Relaxed surfaces of HfO2 (P21/c)

Miller indices refer to the conventional cell with roughly a = 5.1 Å, b = 5.2 Å, c = 5.3 Å, beta = 99.6°. A slab's termination, or an adsorbate's site, needn't be the most stable one. Unless it was free, the lattice is the bulk crystal's, which may come from another functional.

A (11-1) slab with H added as an adsorbate (1 H, 12 Hf and 24 O atoms, net moment 1 μB), relaxed in r2SCAN with the first 12 atoms held:
37
Lattice="6.7302 0 0 3.2243 6.5272 0 0 0 23.7739" pbc="T T F"
O 6.635 4.921 6.243
O 2.88 5.763 6.697
O 4.905 2.571 6.797
O 1.806 0.379 7.22
Hf 4.892 4.802 7.152
O 7.932 2.761 7.347
Hf 6.545 1.175 7.406
Hf 3.121 1.886 7.691
Hf 7.997 4.815 7.661
O 4.581 0.442 8.192
O 3.275 3.861 8.397
O 6.094 4.652 8.731
O 6.78 0.929 9.372
O 2.836 1.621 9.749
O 8.262 5.035 9.973
Hf 4.818 0.684 10.264
O 5.002 2.725 10.441
Hf 3.062 3.684 10.526
Hf 6.319 4.272 10.761
O 4.358 5.235 10.814
Hf 1.355 0.731 10.988
O 7.839 2.898 11.367
O 6.552 6.326 11.505
O 6.125 0.565 11.846
O 3.322 3.181 12.543
O 5.951 4.12 12.894
O 1.58 0.857 13.107
Hf 8.169 3.106 13.625
O 8.261 5.141 13.641
Hf 6.293 5.997 13.666
Hf 6.3 0.247 13.777
O 4.359 0.973 14.108
Hf 4.555 3.016 14.116
O 6.515 2.131 14.51
O 4.298 5.471 14.688
O 2.794 3.035 15.042
H 4.317 5.312 15.639

A (11-1) slab with H added as an adsorbate (1 H, 12 Hf and 24 O atoms, net moment 1 μB), relaxed in r2SCAN with the first 12 atoms held:
37
Lattice="6.7302 0 0 3.2243 6.5272 0 0 0 23.7739" pbc="T T F"
O 6.635 4.921 6.243
O 2.88 5.763 6.697
O 4.905 2.571 6.797
O 1.806 0.379 7.22
Hf 4.892 4.802 7.152
O 7.932 2.761 7.347
Hf 6.545 1.175 7.406
Hf 3.121 1.886 7.691
Hf 7.997 4.815 7.661
O 4.581 0.442 8.192
O 3.275 3.861 8.397
O 6.094 4.652 8.731
O 6.776 0.927 9.385
O 2.84 1.606 9.754
O 8.272 5.039 9.979
Hf 4.82 0.681 10.279
O 5.009 2.721 10.414
Hf 3.085 3.68 10.539
Hf 6.344 4.262 10.734
O 4.363 5.241 10.822
Hf 1.342 0.739 11.002
O 7.879 2.892 11.353
O 6.537 6.334 11.529
O 6.097 0.569 11.907
O 3.358 3.19 12.573
O 5.999 4.039 12.765
O 1.574 0.919 13.13
Hf 8.137 3.08 13.611
O 8.249 5.142 13.606
Hf 6.213 5.917 13.625
Hf 6.324 0.192 13.846
Hf 4.589 3.333 14.168
O 6.385 2.13 14.495
O 4.304 5.377 14.47
O 4.202 0.719 14.659
O 2.794 2.895 15.043
H 3.63 1.379 15.136

A (11-1) slab with H added as an adsorbate (1 H, 12 Hf and 24 O atoms, net moment 1 μB), relaxed in r2SCAN with the first 12 atoms held:
37
Lattice="6.7302 0 0 3.2243 6.5272 0 0 0 23.7739" pbc="T T F"
O 6.635 4.921 6.243
O 2.88 5.763 6.697
O 4.905 2.571 6.797
O 1.806 0.379 7.22
Hf 4.892 4.802 7.152
O 7.932 2.761 7.347
Hf 6.545 1.175 7.406
Hf 3.121 1.886 7.691
Hf 7.997 4.815 7.661
O 4.581 0.442 8.192
O 3.275 3.861 8.397
O 6.094 4.652 8.731
O 6.76 0.964 9.38
O 2.848 1.613 9.757
O 8.263 5.058 9.973
Hf 4.832 0.693 10.284
O 4.994 2.727 10.525
Hf 3.062 3.695 10.564
Hf 6.317 4.29 10.726
O 4.394 5.24 10.772
Hf 1.34 0.731 10.98
O 7.814 2.902 11.283
O 6.552 6.339 11.533
O 6.131 0.446 11.877
O 3.224 3.434 12.598
O 6.135 4.114 12.902
O 1.613 1.04 13.031
Hf 8.051 3.198 13.471
Hf 6.251 6.117 13.606
Hf 6.362 0.224 13.847
O 8.164 5.195 13.997
O 4.341 1.058 14.111
Hf 4.65 3.102 14.144
O 4.439 5.472 14.408
O 6.545 2.171 14.517
O 2.663 2.931 15.071
H 2.5 3.252 15.958

A (11-1) slab (12 Hf and 24 O atoms), relaxed in r2SCAN with the first 12 atoms held:
36
Lattice="6.7302 0 0 3.2243 6.5272 0 0 0 23.7739" pbc="T T F"
O 6.635 4.921 6.243
O 2.88 5.763 6.697
O 4.905 2.571 6.797
O 1.806 0.379 7.22
Hf 4.892 4.802 7.152
O 7.932 2.761 7.347
Hf 6.545 1.175 7.406
Hf 3.121 1.886 7.691
Hf 7.997 4.815 7.661
O 4.581 0.442 8.192
O 3.275 3.861 8.397
O 6.094 4.652 8.731
O 6.766 0.947 9.381
O 2.845 1.611 9.748
O 8.265 5.064 9.979
Hf 4.827 0.697 10.281
O 5.005 2.728 10.475
Hf 3.056 3.695 10.523
Hf 6.327 4.272 10.75
O 4.377 5.239 10.8
Hf 1.331 0.743 10.992
O 7.847 2.903 11.295
O 6.537 6.355 11.526
O 6.122 0.492 11.893
O 3.287 3.318 12.543
O 6.109 4.106 12.877
O 1.576 0.998 13.082
Hf 8.116 3.153 13.614
Hf 6.262 6.081 13.583
Hf 6.344 0.265 13.868
O 8.18 5.207 13.931
O 4.351 1.062 14.049
Hf 4.489 3.166 14.122
O 4.477 5.396 14.476
O 6.501 2.204 14.578
O 2.748 3.045 15.032
